Relaxed structures from a DFT study of an O vacancy near the interface of amorphous HfO2 on amorphous Al2O3

They can include metastable forms and reference structures, such as a clean host or a free molecule. Learned potentials proposed many of the starting structures, and made any amorphous part.

A reaction's end (Al52H2Hf40O157), relaxed in HSE06:
251
Lattice="11 0 0 0 11 0 0 0 23.3476" pbc="T T T"
Al 3.318 7.167 0.02
O 0.766 4.522 0.152
Hf 0.052 6.556 0.251
Hf 1.2 9.514 0.339
Hf 4.707 2.293 0.436
O 2.417 0.183 0.52
O 9.683 3.072 0.509
O 3.764 5.46 0.53
O 7.141 7.268 0.597
Hf 8.177 1.841 0.799
Hf 4.523 9.996 0.97
Hf 8.073 8.946 1.081
O 1.748 7.618 1.161
O 10.055 8.228 1.154
O 4.427 7.827 1.333
O 8.594 10.985 1.467
O 7.465 4.99 1.585
O 1.007 1.955 1.676
O 6.321 9.825 1.796
Hf 5.351 5.815 1.861
O 4.404 1.142 1.998
O 5.061 3.752 1.954
O 10.181 5.637 2.008
Hf 0.076 3.78 2.155
O 0.868 9.881 2.337
O 7.056 1.76 2.605
O 3.417 9.934 2.625
Hf 2.354 0.732 2.749
O 1.63 4.428 3.067
Hf 2.896 7.998 3.065
Hf 10.655 8.368 3.15
O 8.444 9.04 3.162
Hf 8.431 5.272 3.325
O 3.896 6.276 3.321
Hf 7.388 10.894 3.363
O 9.539 3.491 3.526
O 6.598 6.471 3.489
Hf 5.297 2.635 3.666
O 1.17 7.22 3.705
O 3.49 1.827 4.135
O 9.421 6.972 4.177
O 7.087 3.969 4.327
O 1.261 0.873 4.429
O 8.964 0.572 4.471
O 4.516 4.233 4.612
Hf 2.614 5.154 4.617
Hf 7.467 7.935 4.735
O 6.364 9.754 4.724
O 3.243 8.544 4.936
Hf 8.385 2.515 5.046
O 10.762 9.174 4.979
O 6.452 1.567 5.149
Hf 10.768 0.129 5.47
O 1.903 3.52 5.578
Hf 5.721 5.558 5.641
O 7.749 6.043 5.736
O 5.768 7.589 5.869
Hf 4.649 9.287 6.026
O 4.175 0.269 6.101
Hf 2.631 1.639 6.098
O 10.068 5.103 6.13
O 1.34 6.059 6.054
Hf 10.541 7.192 6.081
O 10.278 2.087 6.168
O 8.574 8.613 6.223
O 3.816 5.873 6.466
O 1.41 0.037 6.807
O 8.108 3.184 6.901
O 4.34 2.822 7.004
Hf 0.641 4.142 7.024
Hf 5.647 1.252 7.198
O 0.929 8.214 7.313
O 9.899 10.642 7.399
O 7.726 0.832 7.505
O 6.276 5.016 7.518
Hf 8.43 5.119 7.476
Hf 7.924 9.845 7.58
Hf 2.564 6.955 7.663
O 5.881 10.127 7.688
O 1.601 2.437 7.832
O 9.594 6.936 7.846
O 3.701 8.7 7.841
Hf 9.428 1.803 8.073
Hf 0.646 9.959 8.341
O 10.066 3.81 8.408
O 1.498 5.35 8.416
Hf 4.872 4.051 8.625
O 3.867 0.815 8.7
O 5.995 2.376 8.927
O 4.09 5.922 9.3
O 0.005 0.825 9.367
O 8.385 9.242 9.363
Hf 4.28 9.949 9.42
O 8.378 5.489 9.518
Hf 2.186 1.706 9.64
O 3.186 3.538 9.693
O 2.113 10.341 9.732
Hf 9.447 7.32 9.854
O 10.988 8.706 9.883
O 8.886 2.166 9.986
O 2.222 7.321 9.974
O 5.778 8.464 10.02
Hf 2.142 5.247 10.314
O 5.849 10.949 10.437
O 0.821 3.711 10.524
Hf 9.584 4.059 10.508
O 5.595 3.993 10.785
Hf 5.557 1.9 10.867
O 10.574 5.981 10.925
Hf 4.513 7.163 10.864
Hf 7.25 9.597 11.062
O 3.623 8.982 11.226
Hf 10.176 0.87 11.292
O 3.681 1.498 11.269
Hf 1.496 8.931 11.305
O 8.364 7.845 11.459
O 1.26 1.427 11.621
O 8.24 0.274 11.759
O 8.224 4.408 11.996
Al 6.507 4.757 12.036
O 3.222 5.936 12.031
O 6.121 6.498 12.024
O 10.163 2.732 12.105
O 10.971 10.117 12.094
Al 0.87 3.183 12.226
O 6.434 2.056 12.688
Al 10.816 6.381 12.712
Al 2.714 1.193 12.75
Al 7.506 7.3 12.959
O 6.874 9.074 12.997
O 0.686 4.807 13.059
O 2.111 10.402 13.224
Al 8.099 1.332 13.31
O 2.238 2.903 13.361
O 9.043 6.292 13.514
O 9.819 0.759 13.642
O 4.214 0.632 13.676
Al 2.996 6.428 13.712
O 6.605 4.574 13.825
Al 8.394 4.544 13.919
Al 0.303 10.677 13.858
O 3.589 8.126 13.967
Al 5.613 1.523 14.192
O 8.619 2.808 14.272
Al 3.575 9.98 14.256
O 7.016 0.46 14.511
O 4.488 5.843 14.523
H 1.021 7.94 14.458
Al 1.518 4.051 14.669
O 6.78 7.301 14.741
Al 6.849 9.696 14.658
O 0.864 1.19 14.865
Al 10.205 2.113 14.89
Al 4.962 7.551 15.042
H 1.507 8.184 14.989
Al 5.482 4.574 15.15
O 2.049 5.755 15.082
O 10.723 9.722 15.236
O 10.823 3.808 15.307
O 5.18 9.486 15.267
O 5.254 2.789 15.393
O 8.201 9.174 15.662
O 8.422 5.195 15.794
O 3.042 10.746 15.783
Al 8.217 7.297 15.893
Al 2.18 1.303 16.037
O 2.386 3.149 15.987
O 9.992 7.08 16.182
O 9.639 1.22 16.31
Al 10.231 5.174 16.41
Al 9.326 10.413 16.362
Al 0.071 8.464 16.461
O 4.346 7.352 16.684
Al 2.256 6.224 16.828
O 5.875 4.874 16.894
Al 4.336 10.289 17.008
Al 5.521 2.386 17.164
O 1.615 7.888 17.193
O 5.292 0.716 17.299
Al 7.659 4.659 17.346
O 0.712 5.475 17.332
O 7.257 2.844 17.381
O 7.376 7.149 17.495
Al 8.532 1.661 17.57
O 10.368 9.686 17.638
O 8.034 10.985 17.627
O 2.486 1.518 17.744
Al 2.543 3.356 17.774
Al 5.639 7.621 17.825
O 9.582 4.371 17.927
O 3.195 5.155 17.893
O 5.543 9.341 18.022
O 2.965 10.053 18.218
O 4.412 3.153 18.405
Al 4.905 4.972 18.448
Al 2.112 8.646 18.706
Al 6.89 10.249 18.699
O 1.171 3.532 18.939
Al 0.161 5.04 19.022
O 9.155 2.053 19.14
O 7.632 5.122 19.086
O 5.321 6.575 19.174
Al 10.701 10.368 19.238
Al 2.689 0.498 19.256
Al 8.026 6.963 19.276
O 9.745 6.859 19.511
O 7.663 8.857 19.504
O 0.864 0.626 19.565
Al 8.83 3.835 19.591
O 0.682 8.984 19.698
O 1.136 6.249 19.949
O 3.066 7.922 19.961
O 6.712 0.429 20.088
Al 1.006 2.304 20.197
O 2.759 1.995 20.276
O 5.358 4.435 20.26
Al 3.982 3.215 20.388
O 9.454 10.78 20.389
Al 8.276 1.278 20.526
O 10.28 4.223 20.544
Al 0.017 7.542 20.461
O 3.79 10.649 20.542
Al 2.703 6.313 20.784
O 7.843 3.035 20.854
Al 5.734 6.092 20.976
O 7.272 6.987 20.995
O 2.996 4.539 21.124
Al 3.992 8.895 21.147
Al 7.258 8.722 21.211
Al 5.294 0.313 21.252
O 5.075 2.25 21.417
O 5.675 9.383 21.534
Al 6.394 3.492 21.635
O 4.338 6.971 21.719
O 0.5 2.423 21.912
Al 9.546 10.633 22.133
O 0.066 8.073 22.169
O 8.486 1.019 22.304
Al 10.389 3.877 22.356
O 6.41 5.101 22.394
O 1.95 6.356 22.427
O 8.393 9.319 22.433
O 9.451 5.535 22.724
O 3.135 8.977 22.784
Al 2.518 4.578 22.899
O 0.078 10.951 22.884
O 5.18 0.401 23.029
O 2.844 2.818 23.23
Al 1.366 1.58 23.287
O 6.631 2.732 23.293
Al 7.783 5.733 23.327

A reaction's end (Al52H2Hf40O157), relaxed in HSE06:
251
Lattice="11 0 0 0 11 0 0 0 23.3476" pbc="T T T"
Al 3.317 7.158 0.019
O 0.769 4.512 0.154
Hf 0.055 6.546 0.245
Hf 1.21 9.503 0.329
Hf 4.72 2.288 0.431
O 2.431 0.176 0.523
O 9.689 3.065 0.512
O 3.761 5.458 0.541
O 7.131 7.274 0.576
Hf 8.192 1.822 0.781
Hf 4.527 9.987 0.962
Hf 8.079 8.941 1.077
O 1.748 7.61 1.167
O 10.054 8.217 1.157
O 4.428 7.825 1.332
O 8.597 10.976 1.478
O 7.47 5.01 1.571
O 1.013 1.948 1.672
Hf 5.361 5.821 1.849
O 6.324 9.818 1.795
O 5.076 3.757 1.947
O 4.413 1.152 2.003
O 10.189 5.632 2.011
Hf 0.08 3.772 2.15
O 0.886 9.87 2.336
O 7.068 1.765 2.606
O 3.436 9.937 2.631
Hf 2.366 0.734 2.742
O 1.637 4.425 3.061
Hf 2.897 8.007 3.062
Hf 10.662 8.366 3.142
O 8.448 9.039 3.16
Hf 8.437 5.28 3.306
O 3.903 6.29 3.326
Hf 7.393 10.895 3.344
O 9.539 3.496 3.523
O 6.603 6.481 3.482
Hf 5.298 2.646 3.658
O 1.175 7.216 3.715
O 3.489 1.84 4.134
O 9.424 6.978 4.176
O 7.087 3.986 4.317
O 1.259 0.888 4.417
O 8.956 0.582 4.469
O 4.511 4.244 4.608
Hf 2.61 5.169 4.601
Hf 7.467 7.945 4.729
O 6.363 9.77 4.721
O 3.236 8.554 4.942
Hf 8.379 2.528 5.036
O 10.759 9.188 4.969
O 6.442 1.598 5.163
Hf 10.762 0.147 5.448
O 1.894 3.543 5.577
Hf 5.717 5.573 5.632
O 7.746 6.061 5.736
O 5.76 7.604 5.857
Hf 4.65 9.31 6.01
O 4.169 0.292 6.111
Hf 2.626 1.665 6.089
O 10.078 5.123 6.127
O 1.349 6.08 6.057
Hf 10.546 7.211 6.068
O 10.272 2.096 6.16
O 8.567 8.63 6.221
O 3.821 5.88 6.485
O 1.404 0.069 6.798
O 8.113 3.207 6.893
O 4.333 2.849 7.01
Hf 0.653 4.179 7.033
Hf 5.644 1.286 7.194
O 0.934 8.245 7.293
O 9.889 10.658 7.385
O 7.721 0.854 7.512
O 6.277 5.038 7.513
Hf 8.431 5.142 7.463
Hf 2.566 6.989 7.643
Hf 7.915 9.865 7.572
O 5.875 10.149 7.688
O 1.603 2.469 7.835
O 9.604 6.958 7.837
O 3.706 8.722 7.834
Hf 9.428 1.827 8.06
Hf 0.623 9.989 8.313
O 10.07 3.836 8.402
O 1.501 5.401 8.428
Hf 4.878 4.085 8.628
O 3.868 0.844 8.714
O 5.994 2.411 8.926
O 0 0.856 9.353
O 4.099 5.95 9.356
O 8.368 9.249 9.357
Hf 4.308 9.974 9.4
O 8.371 5.524 9.504
Hf 2.191 1.74 9.64
O 3.19 3.565 9.699
O 2.103 10.371 9.719
Hf 9.429 7.362 9.837
O 10.987 8.728 9.854
O 8.88 2.199 9.978
O 2.225 7.371 10.004
O 5.779 8.479 10.033
Hf 2.171 5.287 10.315
O 5.862 10.975 10.421
O 0.823 3.788 10.53
Hf 9.572 4.087 10.489
O 5.591 4.016 10.794
Hf 5.547 1.923 10.869
O 10.531 6.032 10.947
Hf 4.503 7.213 10.913
Hf 7.251 9.621 11.074
Hf 1.537 9.044 11.235
O 3.647 9.054 11.218
Hf 10.164 0.923 11.288
O 3.676 1.517 11.283
O 8.381 7.873 11.485
O 1.253 1.479 11.611
O 8.23 0.301 11.746
O 8.228 4.445 11.993
Al 6.51 4.783 12.037
O 6.116 6.526 12.038
O 10.966 10.154 12.039
O 10.164 2.798 12.085
O 3.124 6.044 12.089
Al 0.862 3.245 12.225
H 0.644 7.617 12.574
O 6.409 2.057 12.69
Al 10.653 6.273 12.717
Al 2.698 1.226 12.764
Al 7.493 7.334 12.98
O 6.867 9.104 13.008
O 0.666 4.875 13.08
O 2.108 10.406 13.17
Al 8.081 1.341 13.307
O 2.224 2.95 13.351
O 9.034 6.3 13.523
O 9.835 0.807 13.577
O 4.17 0.659 13.72
O 6.598 4.582 13.815
Al 3.027 6.443 13.812
Al 0.299 10.689 13.809
Al 8.369 4.533 13.953
O 3.606 8.142 13.968
Al 5.591 1.532 14.211
O 8.61 2.802 14.26
Al 3.54 9.973 14.263
O 7.01 0.481 14.506
O 4.548 5.888 14.529
Al 1.536 4.009 14.713
O 6.816 7.32 14.75
Al 6.854 9.727 14.68
O 0.879 1.183 14.833
H 1.077 7.782 14.791
Al 10.204 2.108 14.877
O 2.14 5.644 15.123
Al 4.997 7.591 15.06
O 10.663 9.737 15.129
Al 5.501 4.597 15.164
O 10.822 3.796 15.293
O 5.185 9.504 15.268
O 5.254 2.824 15.382
O 8.189 9.196 15.692
O 8.407 5.136 15.784
O 2.992 10.68 15.798
Al 8.219 7.356 15.947
O 2.383 3.083 16.007
Al 2.161 1.247 16.062
Al 0.256 8.341 16.118
O 9.959 7.051 16.189
O 9.633 1.203 16.281
Al 10.209 5.172 16.407
Al 9.407 10.368 16.368
O 4.414 7.373 16.696
Al 2.23 6.187 16.849
O 5.885 4.857 16.913
Al 4.335 10.264 17.009
Al 5.516 2.386 17.147
O 5.26 0.723 17.183
O 1.66 7.834 17.21
Al 7.668 4.619 17.35
O 0.695 5.434 17.329
O 7.257 2.807 17.382
O 7.384 7.147 17.527
Al 8.542 1.627 17.562
O 10.51 9.688 17.563
O 8.092 10.945 17.667
O 2.473 1.48 17.767
Al 2.544 3.318 17.788
O 9.566 4.35 17.921
O 3.196 5.131 17.902
Al 5.66 7.636 17.863
O 5.577 9.364 18.048
O 2.988 10.028 18.243
O 4.413 3.131 18.41
Al 4.907 4.965 18.452
Al 2.093 8.626 18.694
Al 6.956 10.203 18.735
O 1.167 3.514 18.947
Al 0.152 5.027 19.027
O 9.165 2.04 19.132
O 7.628 5.094 19.093
O 5.326 6.567 19.195
Al 10.719 10.338 19.182
Al 2.688 0.469 19.277
Al 8.038 6.92 19.298
O 9.752 6.799 19.537
O 7.683 8.804 19.543
O 0.868 0.598 19.592
Al 8.831 3.81 19.589
O 0.681 8.966 19.715
O 1.138 6.223 19.957
O 3.057 7.912 19.968
O 6.727 0.404 20.095
Al 1.006 2.279 20.199
O 2.761 1.98 20.287
O 5.362 4.416 20.26
Al 3.984 3.199 20.388
O 9.465 10.752 20.354
Al 8.295 1.255 20.514
O 10.277 4.198 20.548
Al 0.023 7.523 20.458
O 3.799 10.638 20.564
Al 2.703 6.303 20.782
O 7.847 3.01 20.855
Al 5.724 6.071 20.984
O 7.282 6.941 21.032
O 3.008 4.53 21.132
Al 3.992 8.881 21.143
Al 7.259 8.679 21.244
Al 5.308 0.295 21.256
O 5.08 2.234 21.421
O 5.68 9.359 21.55
Al 6.399 3.474 21.628
O 4.338 6.961 21.728
O 0.507 2.413 21.918
Al 9.576 10.604 22.093
O 0.068 8.062 22.174
O 8.521 0.995 22.293
Al 10.394 3.863 22.353
O 6.387 5.074 22.408
O 1.952 6.347 22.43
O 8.409 9.306 22.434
O 9.453 5.526 22.725
O 3.134 8.968 22.787
Al 2.524 4.571 22.9
O 0.09 10.935 22.877
O 5.199 0.393 23.036
O 2.854 2.812 23.237
Al 1.381 1.574 23.282
O 6.647 2.715 23.289
Al 7.775 5.74 23.296

A reaction's end (Al52Hf40O157), relaxed in HSE06:
249
Lattice="11 0 0 0 11 0 0 0 23.3476" pbc="T T T"
Al 3.313 7.169 0.017
O 0.762 4.523 0.151
Hf 0.049 6.559 0.246
Hf 1.197 9.515 0.339
Hf 4.703 2.294 0.435
O 2.413 0.184 0.521
O 9.679 3.073 0.509
O 3.762 5.462 0.526
O 7.139 7.268 0.597
Hf 8.174 1.84 0.797
Hf 4.521 9.997 0.967
Hf 8.07 8.946 1.079
O 1.746 7.619 1.157
O 10.056 8.232 1.152
O 4.424 7.828 1.33
O 8.592 10.986 1.468
O 7.462 4.989 1.581
O 1.004 1.957 1.678
O 6.319 9.827 1.793
Hf 5.346 5.817 1.862
O 4.401 1.145 1.997
O 5.058 3.754 1.956
O 10.179 5.641 2.006
Hf 0.075 3.782 2.155
O 0.867 9.879 2.339
O 7.053 1.76 2.605
O 3.416 9.935 2.623
Hf 2.352 0.733 2.75
O 1.627 4.428 3.07
Hf 2.892 8.001 3.062
Hf 10.652 8.365 3.151
O 8.441 9.038 3.161
Hf 8.428 5.272 3.319
O 3.892 6.279 3.319
Hf 7.39 10.895 3.362
O 9.538 3.494 3.528
O 6.598 6.471 3.489
Hf 5.294 2.639 3.668
O 1.169 7.218 3.701
O 3.487 1.831 4.135
O 9.416 6.97 4.181
O 7.089 3.973 4.329
O 1.26 0.873 4.434
O 8.961 0.576 4.475
O 4.515 4.237 4.615
Hf 2.61 5.159 4.62
Hf 7.462 7.935 4.737
O 6.361 9.756 4.721
O 3.237 8.549 4.933
O 10.757 9.175 4.979
Hf 8.385 2.52 5.052
O 6.451 1.575 5.156
Hf 10.765 0.129 5.474
O 1.9 3.524 5.582
Hf 5.717 5.56 5.652
O 7.742 6.05 5.753
O 5.76 7.591 5.865
Hf 4.645 9.291 6.022
O 4.174 0.274 6.099
Hf 2.627 1.642 6.099
O 10.06 5.105 6.14
O 1.331 6.062 6.055
Hf 10.528 7.194 6.089
O 10.275 2.089 6.176
O 8.571 8.615 6.225
O 3.81 5.878 6.467
O 1.407 0.04 6.813
O 8.105 3.187 6.908
O 4.336 2.825 7.01
Hf 0.636 4.145 7.028
Hf 5.645 1.254 7.2
O 0.919 8.218 7.314
O 9.897 10.642 7.402
O 7.724 0.833 7.516
O 6.269 5.017 7.53
Hf 8.425 5.121 7.489
Hf 7.923 9.846 7.585
Hf 2.554 6.961 7.662
O 5.879 10.128 7.685
O 1.597 2.439 7.836
O 3.697 8.703 7.837
O 9.587 6.94 7.857
Hf 9.425 1.809 8.082
Hf 0.641 9.96 8.347
O 10.064 3.814 8.418
O 1.49 5.356 8.418
Hf 4.865 4.048 8.636
O 3.861 0.809 8.693
O 5.99 2.374 8.934
O 4.087 5.92 9.308
O 0 0.825 9.37
O 8.385 9.245 9.369
Hf 4.28 9.944 9.418
O 8.382 5.489 9.534
Hf 2.194 1.7 9.635
O 3.171 3.543 9.699
O 2.114 10.34 9.738
Hf 9.447 7.326 9.869
O 10.988 8.709 9.893
O 8.887 2.175 9.998
O 2.219 7.332 9.963
O 5.777 8.462 10.016
Hf 2.136 5.258 10.317
O 5.848 10.948 10.431
O 0.799 3.742 10.543
Hf 9.586 4.066 10.527
O 5.593 3.99 10.792
Hf 5.571 1.897 10.876
Hf 4.516 7.159 10.868
O 10.566 6.007 10.965
Hf 7.246 9.598 11.064
O 3.629 8.98 11.232
Hf 10.18 0.868 11.296
O 3.692 1.505 11.264
Hf 1.507 8.936 11.312
O 8.358 7.851 11.469
O 1.268 1.442 11.608
O 8.24 0.273 11.763
O 8.224 4.412 12.017
Al 6.504 4.755 12.045
O 3.2 5.963 12.033
O 6.119 6.495 12.025
O 10.164 2.72 12.126
O 10.978 10.121 12.09
Al 0.868 3.188 12.234
Al 2.72 1.202 12.744
O 6.442 2.056 12.698
Al 10.821 6.397 12.758
Al 7.494 7.304 12.965
O 6.853 9.074 12.995
O 0.674 4.807 13.08
O 2.115 10.421 13.211
Al 8.1 1.318 13.323
O 2.233 2.906 13.368
O 9.028 6.308 13.541
O 4.218 0.633 13.667
O 9.812 0.725 13.667
Al 2.914 6.477 13.709
O 6.587 4.578 13.836
Al 8.38 4.54 13.935
Al 0.32 10.652 13.861
O 3.526 8.151 14.01
Al 5.611 1.522 14.196
O 8.618 2.798 14.28
Al 3.558 9.992 14.263
O 7.008 0.452 14.519
O 4.436 5.852 14.511
Al 1.506 4.065 14.674
O 6.752 7.307 14.745
Al 6.838 9.684 14.659
O 0.86 1.182 14.869
Al 10.206 2.102 14.891
Al 4.923 7.55 15.044
Al 5.44 4.585 15.142
O 1.998 5.787 15.09
O 10.809 9.634 15.215
O 10.817 3.799 15.321
O 5.169 9.485 15.274
O 5.236 2.791 15.391
O 8.223 9.163 15.625
O 8.414 5.187 15.795
O 3.051 10.777 15.783
Al 8.21 7.277 15.876
Al 2.176 1.319 16.037
O 2.381 3.167 15.99
O 9.979 7.06 16.203
O 9.643 1.201 16.31
Al 9.326 10.4 16.346
Al 10.23 5.167 16.422
Al 0.051 8.438 16.492
O 4.329 7.34 16.692
Al 2.255 6.231 16.827
O 5.859 4.87 16.888
Al 4.336 10.299 17.004
O 1.619 7.901 17.15
Al 5.513 2.391 17.162
O 5.295 0.72 17.314
Al 7.644 4.652 17.338
O 0.71 5.481 17.345
O 7.252 2.839 17.37
O 7.369 7.151 17.484
Al 8.521 1.646 17.56
O 10.356 9.685 17.628
O 8.023 10.97 17.608
O 2.479 1.528 17.745
Al 2.534 3.366 17.778
Al 5.633 7.62 17.819
O 9.58 4.364 17.93
O 3.187 5.16 17.898
O 5.534 9.339 18.016
O 2.96 10.058 18.207
O 4.406 3.157 18.406
Al 4.899 4.975 18.448
Al 2.113 8.646 18.683
Al 6.878 10.249 18.691
O 1.165 3.532 18.946
Al 0.153 5.037 19.028
O 9.142 2.043 19.131
O 7.624 5.119 19.076
O 5.322 6.577 19.172
Al 10.696 10.368 19.232
Al 2.686 0.5 19.251
Al 8.018 6.962 19.267
O 9.737 6.861 19.506
O 7.654 8.856 19.497
O 0.86 0.623 19.562
Al 8.822 3.829 19.583
O 0.677 8.977 19.671
O 3.059 7.921 19.947
O 1.127 6.247 19.953
O 6.708 0.426 20.085
Al 1.004 2.3 20.199
O 2.756 1.992 20.278
O 5.353 4.437 20.26
Al 3.977 3.215 20.386
O 9.451 10.775 20.385
Al 8.269 1.274 20.523
O 10.268 4.219 20.544
Al 0.011 7.544 20.454
O 3.787 10.647 20.535
O 7.835 3.032 20.847
Al 2.697 6.313 20.78
Al 5.73 6.093 20.974
O 7.269 6.987 20.991
O 2.99 4.539 21.122
Al 3.986 8.893 21.139
Al 5.289 0.311 21.248
Al 7.253 8.723 21.205
O 5.072 2.25 21.414
O 5.669 9.381 21.53
Al 6.39 3.493 21.632
O 4.331 6.973 21.712
O 0.496 2.423 21.912
Al 9.543 10.632 22.13
O 0.063 8.077 22.161
O 8.484 1.018 22.3
Al 10.384 3.877 22.355
O 6.406 5.101 22.392
O 1.947 6.358 22.424
O 8.387 9.319 22.43
O 9.447 5.536 22.723
O 3.13 8.979 22.779
Al 2.515 4.58 22.897
O 0.074 10.951 22.883
O 5.174 0.403 23.026
O 2.84 2.82 23.231
Al 1.364 1.582 23.288
O 6.627 2.732 23.291
Al 7.779 5.734 23.324
